Relaxed crystal structures

SrZrN2 (P63/mmc), relaxed in r2SCAN+rVV10:
{"group": "P6_3/mmc", "cell": {"a": 3.35, "c": 11.824}, "sites": [["Sr", "2d", "1/3", "2/3", 0.75], ["Zr", "2a", 0, 0, 0], ["N", "4f", "1/3", "2/3", 0.1004]]}

SrZrN2 (P63mc), no spin, relaxed in r2SCAN+rVV10:
{"group": "P6_3mc", "cell": {"a": 3.348, "c": 12.066}, "sites": [["Sr", "2b", "1/3", "2/3", 0.244], ["Zr", "2b", "1/3", "2/3", 0.5014], ["N", "2a", 0, 0, 0.1055], ["N", "2b", "1/3", "2/3", 0.9066]]}
